Relaxed surfaces of MgCdGe2P4 (I-4)

Miller indices refer to the conventional cell with roughly a = 5.8 Å, c = 10.8 Å. A slab's termination, or an adsorbate's site, needn't be the most stable one. Unless it was free, the lattice is the bulk crystal's, which may come from another functional.

A (110) slab (3 Cd, 6 Ge, 3 Mg and 12 P atoms), relaxed in r2SCAN with the first 8 atoms held:
24
Lattice="6.7335 0 0 -1.8069 6.4866 0 0 0 24.8225" pbc="T T F"
P 0.25 2.516 11.263
Mg 0 0 11.405
Ge 2.463 3.243 11.405
P 2.57 5.571 11.548
P 3.431 2.33 13.323
Ge 3.367 0 13.441
Cd -0.903 3.243 13.441
P -0.667 5.8 13.56
P 2.596 5.839 6.898
P -0.11 2.372 7.353
Mg 2.226 3.449 7.621
Ge 6.277 0.111 7.765
P -0.781 5.6 9.217
Ge -0.901 3.259 9.348
Cd 1.657 6.474 9.276
P 3.609 2.55 9.507
P 2.727 5.741 15.306
Ge 0.001 0.002 15.496
P 0.161 2.337 15.648
Mg 2.545 3.236 15.574
Ge 5.41 3.353 17.06
Cd 3.105 0.253 17.163
P -1.016 5.615 17.503
P 3.51 2.643 17.905

A (100) slab (8 Cd, 16 Ge, 8 Mg and 32 P atoms), relaxed in r2SCAN:
64
Lattice="10.7245 0 0 0 11.5193 0 0 0 25.9333" pbc="T T F"
P 4.813 3.701 7.24
P 8.553 4.798 7.229
P 6.205 1.98 7.43
P 7.181 6.532 7.386
Ge 8.314 8.627 8.361
Ge 5.176 11.397 8.586
Ge 7.803 3.142 8.821
Ge 5.569 5.451 8.78
Mg 10.288 5.552 8.845
Cd 3.056 3.051 8.904
Cd 3.41 9.312 8.873
Mg 9.725 10.823 9.155
P 6.852 10.094 9.707
P 9.357 1.711 9.912
P 4.125 7.003 9.893
P 9.442 7.476 10.099
P 4.014 1.131 10.191
P 1.326 4.353 10.171
P 1.267 10.103 10.229
P 6.675 4.309 10.415
Ge 2.722 5.822 11.418
Mg 5.565 8.676 11.395
Cd 7.966 0.047 11.527
Ge 10.7 2.893 11.462
Cd 8.225 5.879 11.642
Ge 0.067 8.598 11.571
Ge 2.599 11.512 11.57
Mg 5.188 2.785 11.661
P 1.256 1.455 12.759
P 1.38 7.13 12.772
P 4.116 10.238 12.888
P 9.478 4.161 13.046
P 3.978 4.551 12.964
P 9.34 9.849 12.969
P 6.618 1.425 13.174
P 6.743 7.269 13.162
Mg 10.551 0.094 14.272
Cd 2.863 8.521 14.292
Cd 2.603 2.833 14.406
Ge 7.962 2.887 14.363
Ge 5.429 5.801 14.363
Mg 0.203 5.723 14.538
Ge 8.084 8.577 14.515
Ge 5.338 11.506 14.471
P 1.313 10.09 15.519
P 9.376 1.749 15.742
P 6.63 4.296 15.705
P 4.08 6.923 15.834
P 6.688 10.046 15.762
P 3.994 1.169 16.021
P 9.487 7.396 16.04
P 1.49 4.305 16.226
Mg 4.362 3.576 16.779
Cd 8.419 11.349 17.029
Cd 8.772 5.087 17.06
Mg 4.926 8.847 17.088
Ge 2.44 11.258 17.113
Ge 0.207 8.948 17.154
Ge 10.538 3.002 17.347
Ge 2.951 5.772 17.572
P 0.843 0.9 18.503
P 1.819 7.867 18.547
P 3.19 9.601 18.704
P 10.175 10.698 18.693

A (102) slab (6 Cd, 12 Ge, 6 Mg and 24 P atoms), relaxed in r2SCAN with the first 16 atoms held:
48
Lattice="5.7597 0 0 0 15.7388 0 0 0 24.443" pbc="T T F"
P 1.457 3.636 11.115
Mg 2.88 1.546 11.253
Ge 2.88 5.481 11.253
P 1.624 7.448 11.278
Ge 2.88 9.416 11.253
Cd 2.88 13.35 11.253
P 1.256 15.342 11.255
P 1.423 11.236 11.366
P 4.337 9.398 13.077
Cd 0 3.373 13.216
P 4.135 5.365 13.217
Mg 0 7.308 13.216
Ge 0 11.242 13.216
P 4.504 13.21 13.24
Ge 0 15.177 13.216
P 4.303 1.259 13.328
P 1.349 7.929 6.933
P 0.998 3.789 7.106
P 1.583 11.634 7.142
P 1.306 15.34 7.357
Mg 2.457 5.738 7.627
Cd 2.526 1.88 7.683
Ge 2.467 9.61 7.775
Ge 2.559 13.532 7.942
Ge 0.069 3.668 9.182
Cd 0.055 7.551 9.206
Mg 0.042 11.472 9.217
P 4.426 13.578 9.187
P 4.49 1.717 9.296
P 4.162 9.567 9.324
Ge 5.751 15.522 9.283
P 4.308 5.472 9.366
P 1.475 15.16 15.059
P 1.602 3.202 15.23
Ge 2.868 5.132 15.182
Cd 2.902 9.156 15.219
P 1.286 11.132 15.157
Ge 2.953 1.26 15.281
P 1.487 7.047 15.263
Mg 2.939 13.099 15.3
Ge 5.429 7.111 16.583
Ge 5.342 11.025 16.694
Mg 5.395 3.068 16.807
Cd 5.34 14.927 16.789
P 4.169 5.299 17.119
P 3.882 1.171 17.356
P 4.449 9.011 17.366
P 4.224 12.714 17.514

A (001) slab (6 Cd, 12 Ge, 6 Mg and 24 P atoms), relaxed in r2SCAN with the first 20 atoms held:
48
Lattice="5.7597 0 0 0 11.5193 0 0 0 30.4668" pbc="T T F"
P 4.337 1.624 12.552
P 1.423 4.135 12.552
P 4.337 7.384 12.552
P 1.423 9.895 12.552
Cd 2.88 0 13.911
Ge 0 2.88 13.911
Cd 2.88 5.76 13.911
Ge 0 8.639 13.911
P 1.256 1.457 15.269
P 4.504 4.303 15.269
P 1.256 7.217 15.269
P 4.504 10.062 15.269
Ge 0 0 16.592
Mg 2.88 2.88 16.592
Ge 0 5.76 16.592
Mg 2.88 8.639 16.592
P 4.303 1.256 17.915
P 1.457 4.504 17.915
P 4.303 7.015 17.915
P 1.457 10.264 17.915
P 4.834 0.7 7.112
P 0.876 10.9 7.093
Ge 2.849 0.032 8.469
Cd 5.431 2.574 8.689
Ge 2.162 5.188 8.731
Cd 0.253 9.05 8.679
P 1.665 7.2 9.741
P 1.676 1.494 9.906
P 4.082 4.394 9.884
P 4.02 10.078 9.901
Mg 5.751 0.003 11.173
Mg 5.751 5.786 11.189
Ge 2.864 8.609 11.24
Ge 2.901 2.896 11.255
Ge 2.875 0.012 19.273
Cd 5.731 2.866 19.304
Ge 2.89 5.761 19.25
Cd 5.745 8.64 19.32
P 1.652 7.118 20.627
P 4.042 4.278 20.652
P 4.024 10.096 20.654
P 1.62 1.362 20.765
Ge 2.052 3.449 21.64
Mg 5.488 6.033 21.863
Mg 0.238 11.022 21.875
Ge 2.846 8.58 22.056
P 4.833 7.911 23.383
P 0.88 9.2 23.435

A (103) slab (8 Cd, 16 Ge, 8 Mg and 32 P atoms), relaxed in r2SCAN with the first 24 atoms held:
64
Lattice="5.7597 0 0 0 20.3366 0 0 0 26.5294" pbc="T T F"
Cd 0 6.689 11.342
Cd 2.88 16.857 11.342
P 4.135 8.643 11.728
P 1.256 18.811 11.728
Mg 2.88 0.381 12.102
Mg 0 10.549 12.102
P 1.457 2.459 12.369
P 4.337 12.627 12.369
Ge 2.88 4.242 12.861
Ge 0 14.41 12.861
P 1.624 6.167 13.265
P 4.504 16.335 13.265
Ge 2.88 8.102 13.62
Ge 0 18.271 13.62
P 1.423 9.867 14.082
P 4.303 20.035 14.082
Cd 0 1.795 14.38
Cd 2.88 11.963 14.38
P 4.135 3.749 14.765
P 1.256 13.917 14.765
Mg 0 5.656 15.139
Mg 2.88 15.824 15.139
P 4.337 7.733 15.406
P 1.457 17.902 15.406
P 5.23 4.972 7.528
P 4.339 9.086 7.889
P 1.271 19.586 7.933
Ge 5.61 7.166 8.257
P 3.944 13.425 8.43
Ge 2.227 17.495 8.376
Cd 2.443 1.366 8.579
P 0.952 3.696 8.616
Cd 5.422 11.375 8.607
Mg 3.055 5.053 8.951
Mg 5.54 15.203 9.182
P 4.351 17.492 9.244
P 1.741 7.166 9.447
Ge 2.938 9.116 9.788
Ge 5.683 19.355 9.799
P 4.442 0.995 10.189
P 1.652 11.016 10.174
Ge 2.975 12.977 10.46
Ge 5.743 2.92 10.618
P 1.454 14.725 11.024
P 4.273 4.617 11.082
Ge 2.874 19.624 15.889
Ge 0.067 9.53 16.004
P 1.558 1.178 16.354
P 4.514 11.484 16.36
Ge 2.82 3.152 16.69
Ge 0.051 13.394 16.687
P 4.561 15.322 17.016
P 1.434 4.978 17.219
Cd 2.547 7.334 17.199
Cd 0.121 17.469 17.511
Mg 5.33 0.735 17.911
Mg 2.526 11.176 17.884
P 1.035 9.155 18.045
P 3.78 18.873 17.973
Ge 5.109 4.965 18.16
Ge 2.728 15.313 18.285
P 4.201 2.843 18.507
P 1.43 13.416 18.605
P 2.324 17.502 18.995

A (116) slab (7 Cd, 14 Ge, 7 Mg and 28 P atoms), relaxed in r2SCAN with the first 24 atoms held:
56
Lattice="8.1454 0 0 0 13.343 0 0 0 24.6831" pbc="T T F"
Ge 0 2.155 10.463
Mg 4.073 2.155 10.463
Ge 2.036 8.826 10.463
Cd 6.109 8.826 10.463
P 4.215 4.66 10.809
P 5.991 11.367 10.832
P 8.003 4.443 10.904
P 2.155 11.107 10.946
Cd 2.036 5.097 12.1
Ge 6.109 5.097 12.1
Mg 0 11.769 12.1
Ge 4.073 11.769 12.1
P 0.142 0.93 12.445
P 3.93 0.713 12.541
P 1.918 7.638 12.468
P 6.227 7.377 12.583
Ge 2.036 1.368 13.737
Cd 6.109 1.368 13.737
Ge 0 8.039 13.737
Mg 4.073 8.039 13.737
P 5.991 3.909 14.105
P 4.215 10.544 14.082
P 2.155 3.648 14.22
P 8.003 10.327 14.177
P 5.9 5.704 7.292
P 4.287 12.331 7.261
P 2.176 5.314 7.533
P 7.963 12.023 7.463
Ge 1.169 3.339 7.591
Mg 3.607 9.992 7.573
Ge 0.855 10.069 7.612
Cd 6.468 3.335 7.681
Ge 4.135 5.811 8.741
Mg 8.032 5.978 8.67
Ge 6.025 12.448 8.722
Cd 2.149 12.645 8.662
P 1.919 1.815 9.23
P 0.136 8.486 9.194
P 6.218 1.419 9.323
P 3.943 8.131 9.269
Ge 4.142 4.138 15.413
Mg 8.134 4.333 15.427
Ge 6.039 10.824 15.413
Cd 2.026 11.002 15.38
P 1.726 0.245 15.832
P 4.169 6.453 15.834
P 0.313 6.892 15.824
P 5.991 13.113 15.895
Ge 7.756 1.022 16.473
Ge 2.415 7.657 16.528
Mg 3.968 0.978 16.766
Cd 6.236 7.69 16.752
P 7.122 2.994 17.41
P 3.029 9.648 17.428
P 4.923 3.16 17.464
P 5.235 9.863 17.494

A (105) slab (6 Cd, 12 Ge, 6 Mg and 24 P atoms), relaxed in r2SCAN with the first 19 atoms held:
48
Lattice="5.7597 0 0 -2.8798 15.3652 0 0 0 26.839" pbc="T T F"
P 1.624 10.012 11.21
Cd 0 5.506 11.439
P 1.457 1.156 11.609
Ge 2.88 11.839 11.941
P 4.135 7.345 12.203
Ge 2.88 2.807 12.444
P 1.423 13.477 12.743
Mg 0 9.14 12.946
P 1.624 4.615 13.22
Cd 0 0.108 13.449
P -1.423 11.124 13.619
Ge 2.88 6.441 13.951
P 4.135 1.948 14.213
Ge 0 12.775 14.454
P 1.423 8.08 14.753
Mg 0 3.743 14.956
P -1.256 14.582 15.23
Cd 2.88 10.076 15.459
P 4.337 5.727 15.629
P -0.744 4.751 7.534
P 0.709 3.19 7.999
Ge -0.255 6.715 8.589
P -1.469 8.7 8.562
Mg 2.838 4.288 8.796
Ge 2.09 13.292 8.938
P 4.49 0.119 8.989
Cd -0.246 10.714 9.599
P 1.693 6.418 9.676
Ge -0.03 1.927 9.892
P -1.679 12.774 10.181
Ge 2.92 8.229 10.409
P 4.265 3.513 10.774
Mg 0.011 14.576 10.823
Ge 2.876 1.077 15.932
P 1.205 11.897 16.164
Ge 0.072 7.356 16.549
P 1.383 2.657 16.843
Mg 2.81 13.63 16.883
Cd 2.54 5.1 17.317
P -1.187 9.173 17.253
P 4.17 0.268 17.759
Ge 0.095 11 17.985
Ge 0.457 1.12 18.3
P 1.013 6.637 18.526
Mg 2.542 8.666 18.668
P -1.893 12.173 18.739
Cd -0.726 14.445 18.979
P 2.1 11.08 19.575

A (211) slab (5 Cd, 10 Ge, 5 Mg and 20 P atoms), relaxed in r2SCAN with the first 14 atoms held:
40
Lattice="6.7335 0 0 -0.6564 10.5479 0 0 0 26.4326" pbc="T T F"
P 1.914 2.319 11.169
Ge 2.71 8.189 11.573
P 0.483 8.868 11.729
Ge 1.807 4.411 12.199
P 6.327 5.027 12.611
Cd 0.903 0.633 12.825
P 5.237 1.43 13.287
Mg 6.077 7.403 13.451
P 3.721 8.303 13.674
Ge 5.174 3.625 14.078
P 2.946 4.304 14.233
Ge 3.614 10.395 14.704
P 2.057 0.463 15.116
Cd 2.71 6.617 15.33
Ge 4.344 3.792 7.304
P 2.035 3.587 7.466
P 0.69 0.107 8.08
P 6.048 6.984 8.375
Cd 2.338 10.02 8.492
Mg 1.456 5.761 8.61
Ge 0.88 2.296 9.027
P 5.352 2.879 9.222
Ge 6.17 8.895 9.593
Cd 5.281 5.329 10.195
P 3.993 9.61 10.239
P 2.817 5.99 10.783
Mg 4.279 1.501 10.963
P 0.331 7.429 15.62
Mg 1.849 2.841 16.027
P 6.238 3.777 16.202
Ge 0.287 9.474 16.647
P 4.769 10.39 16.795
Ge 6.185 5.929 17.083
Cd 4.734 2.27 17.541
P 4.047 6.606 17.597
Mg 3.299 8.89 18.138
Ge 2.559 5.145 18.397
P 2.522 2.944 18.561
P 0.912 8.706 18.883
P 0.7 6.484 19.03

A (121) slab (10 Cd, 20 Ge, 10 Mg and 40 P atoms), relaxed in r2SCAN with the first 30 atoms held:
80
Lattice="10.5683 0 0 -0.8365 13.4411 0 0 0 26.9029" pbc="T T F"
Cd 0.576 3.409 11.321
Cd 0.157 10.13 11.321
P 5.225 2.242 11.462
P 4.807 8.963 11.462
Mg 4.29 4.545 11.947
Mg 3.872 11.266 11.947
P 8.73 3.495 12.199
P 8.312 10.216 12.199
Ge 8.005 5.682 12.573
Ge 7.587 12.402 12.573
P 2.013 4.654 13.05
P 1.595 11.375 13.05
Ge 1.569 0.098 13.2
Ge 1.151 6.818 13.2
P 5.902 5.615 13.582
P 5.483 12.335 13.582
Cd 5.284 1.234 13.826
Cd 4.866 7.955 13.826
P 9.934 0.067 13.967
P 9.515 6.788 13.967
Mg 8.999 2.37 14.452
Mg 8.581 9.091 14.452
P 2.87 1.32 14.704
P 2.452 8.041 14.704
Ge 2.145 3.507 15.078
Ge 1.727 10.227 15.078
P 6.722 2.479 15.555
P 6.304 9.2 15.555
Ge 5.86 4.643 15.704
Ge 5.442 11.364 15.704
P 0.436 8.327 7.476
P 2.493 8.971 7.924
Ge 2.233 11.415 7.867
P 2.998 1.989 8.066
P 7.223 9.73 8.431
Ge 9.565 9.872 8.373
Ge 9.728 2.694 8.528
P 7.457 3.03 8.505
Ge 2.565 4.029 8.801
P 0.364 4.602 8.763
P 0.208 11.578 9.105
Cd 6.125 11.958 9.146
Cd 6.439 5.23 9.2
Mg 0.138 0.392 9.43
Mg -0.384 6.903 9.42
P 3.968 5.656 9.63
P 3.666 12.286 9.636
Ge 3.85 1.057 10.01
Ge 3.196 7.924 10.006
P 7.893 6.84 10.531
P 8.393 0.118 10.551
Ge 7.397 2.225 10.7
Ge 7.002 9.005 10.66
P 1.778 1.128 11.144
P 1.183 7.792 11.135
P -0.361 10.11 16.149
P 0.131 3.471 16.248
Cd 9.583 5.81 16.193
Cd 9.051 12.5 16.226
P 3.647 4.709 16.394
P 3.176 11.456 16.416
Mg 2.669 6.945 17.095
Mg 2.866 0.188 17.161
P 7.167 5.794 17.268
P 6.617 12.587 17.258
Ge 6.554 1.312 17.64
Ge 6.344 7.99 17.613
Ge 9.843 8.525 17.791
Cd 3.684 9.851 18.188
Cd 3.485 3.062 18.272
P 0.377 6.681 18.291
P 0.842 3.348 18.36
P -0.244 12.907 18.495
Ge 10.173 1.446 18.615
Mg 9.077 4.632 18.725
P 4.623 0.994 18.839
Mg 8.224 11.367 18.769
P 4.423 7.69 18.874
P 8.156 2.245 19.112
P 7.996 8.892 19.062
